Relaxed structures from a DFT study of SiI adsorbed on Si/Ti-terminated Ti5Si3(0001)

They can include metastable forms and reference structures, such as a clean host or a free molecule. Learned potentials proposed many of the starting structures, and made any amorphous part.

A slab (ISi37Ti54, net moment 1.2 μB), relaxed in rev-vdW-DF2 with the first 48 atoms held:
92
Lattice="12.894 0 0 -6.447 11.1665 0 0 0 25" pbc="T T F"
Si 6.447 0.807 6
Si 2.525 1.458 6
Si 10.369 1.458 6
Ti 0 1.858 6
Ti 4.838 2.793 6
Ti 8.056 2.793 6
Si 0 4.529 6
Si 3.922 5.18 6
Si 8.972 5.18 6
Ti 6.447 5.58 6
Ti -1.609 6.515 6
Ti 1.609 6.515 6
Si 6.447 8.251 6
Si -2.525 8.902 6
Si 2.525 8.902 6
Ti 0 9.303 6
Ti -4.838 10.237 6
Ti 4.838 10.237 6
Ti 4.298 0 7.276
Ti 8.596 0 7.276
Ti -2.149 3.722 7.276
Ti 2.149 3.722 7.276
Ti -4.298 7.444 7.276
Ti 4.298 7.444 7.276
Ti 1.609 0.929 8.552
Ti 11.285 0.929 8.552
Ti 6.447 1.864 8.552
Si 3.922 2.264 8.552
Si 8.972 2.264 8.552
Si 0 2.915 8.552
Ti 4.838 4.651 8.552
Ti 8.056 4.651 8.552
Ti 0 5.586 8.552
Si -2.525 5.987 8.552
Si 2.525 5.987 8.552
Si 6.447 6.637 8.552
Ti -1.609 8.373 8.552
Ti 1.609 8.373 8.552
Ti 6.447 9.308 8.552
Si -3.922 9.709 8.552
Si 3.922 9.709 8.552
Si 0 10.36 8.552
Ti 4.298 0 9.829
Ti 8.596 0 9.829
Ti -2.149 3.722 9.829
Ti 2.149 3.722 9.829
Ti -4.298 7.444 9.829
Ti 4.298 7.444 9.829
Ti 4.866 2.807 11.041
Ti 8.027 2.807 11.042
Ti 6.447 5.55 11.019
Si 2.565 1.483 11.123
Si 10.328 1.483 11.123
Ti 0 1.825 11.083
Si 0 4.503 11.081
Si 3.893 5.195 11.111
Si 9 5.194 11.11
Ti -1.582 6.531 11.081
Ti 1.581 6.531 11.079
Si 6.447 8.204 11.119
Si -2.546 8.913 11.074
Si 2.546 8.912 11.075
Ti 0 9.257 11.064
Ti -4.863 10.252 11.093
Ti 4.864 10.252 11.094
Si 6.447 0.769 11.151
Ti -2.117 3.746 12.537
Ti 2.116 3.745 12.537
Ti -4.264 7.469 12.536
Ti 4.265 7.471 12.536
Ti -2.161 11.12 12.532
Ti 2.162 11.12 12.533
Ti 1.609 0.927 13.485
Ti 11.284 0.928 13.486
Ti 4.835 4.638 13.518
Ti 8.061 4.641 13.519
Ti 0.001 5.559 13.477
Ti -1.628 8.386 13.467
Ti 1.629 8.386 13.468
Ti 6.447 9.291 13.484
Ti 6.446 1.845 13.618
Si 3.893 2.253 13.566
Si 9.001 2.253 13.566
Si 6.447 6.639 13.553
Si 0 10.306 13.649
Si 0 2.868 13.701
Si -2.486 6.011 13.684
Si 2.488 6.01 13.682
Si -3.966 9.73 13.72
Si 3.967 9.731 13.722
Si 6.452 3.876 15.285
I 6.459 1.514 16.462

A slab (ISi37Ti54, net moment 0.5 μB), relaxed in rev-vdW-DF2 with the first 48 atoms held:
92
Lattice="12.894 0 0 -6.447 11.1665 0 0 0 25" pbc="T T F"
Si 6.447 0.807 6
Si 2.525 1.458 6
Si 10.369 1.458 6
Ti 0 1.858 6
Ti 4.838 2.793 6
Ti 8.056 2.793 6
Si 0 4.529 6
Si 3.922 5.18 6
Si 8.972 5.18 6
Ti 6.447 5.58 6
Ti -1.609 6.515 6
Ti 1.609 6.515 6
Si 6.447 8.251 6
Si -2.525 8.902 6
Si 2.525 8.902 6
Ti 0 9.303 6
Ti -4.838 10.237 6
Ti 4.838 10.237 6
Ti 4.298 0 7.276
Ti 8.596 0 7.276
Ti -2.149 3.722 7.276
Ti 2.149 3.722 7.276
Ti -4.298 7.444 7.276
Ti 4.298 7.444 7.276
Ti 1.609 0.929 8.552
Ti 11.285 0.929 8.552
Ti 6.447 1.864 8.552
Si 3.922 2.264 8.552
Si 8.972 2.264 8.552
Si 0 2.915 8.552
Ti 4.838 4.651 8.552
Ti 8.056 4.651 8.552
Ti 0 5.586 8.552
Si -2.525 5.987 8.552
Si 2.525 5.987 8.552
Si 6.447 6.637 8.552
Ti -1.609 8.373 8.552
Ti 1.609 8.373 8.552
Ti 6.447 9.308 8.552
Si -3.922 9.709 8.552
Si 3.922 9.709 8.552
Si 0 10.36 8.552
Ti 4.298 0 9.829
Ti 8.596 0 9.829
Ti -2.149 3.722 9.829
Ti 2.149 3.722 9.829
Ti -4.298 7.444 9.829
Ti 4.298 7.444 9.829
Ti 4.866 2.806 11.042
Ti 6.447 5.551 11.026
Si 6.444 0.769 11.12
Si 2.565 1.478 11.12
Si 10.331 1.479 11.103
Ti 0.001 1.819 11.087
Ti 8.009 2.821 11.087
Si -0.001 4.49 11.093
Si 3.897 5.194 11.124
Si 9.006 5.203 11.086
Ti -1.572 6.526 11.074
Ti 1.586 6.529 11.084
Si 6.451 8.205 11.121
Si -2.535 8.908 11.061
Si 2.557 8.923 11.095
Ti 0.008 9.259 11.068
Ti -4.856 10.247 11.084
Ti 4.871 10.253 11.083
Ti 8.588 0.021 12.55
Ti 2.131 3.736 12.539
Ti 10.734 3.715 12.542
Ti -4.241 7.481 12.525
Ti 4.277 7.45 12.539
Ti -2.151 11.103 12.52
Ti 1.593 0.918 13.474
Ti 11.256 0.944 13.484
Ti 5.01 4.549 13.47
Ti 8.109 4.761 13.506
Ti 0.033 5.558 13.472
Ti -1.626 8.373 13.458
Ti 1.652 8.355 13.471
Ti 6.446 9.339 13.467
Ti 6.364 1.728 13.594
Si 3.891 2.242 13.568
Si 6.459 6.687 13.555
Si 8.906 2.315 13.691
Si -0.008 2.876 13.681
Si -2.452 6.01 13.673
Si 2.536 5.978 13.685
Si -3.962 9.733 13.72
Si 3.948 9.733 13.676
Si 0.01 10.257 13.661
Si 7.078 3.547 15.274
I 6.392 1.479 16.549
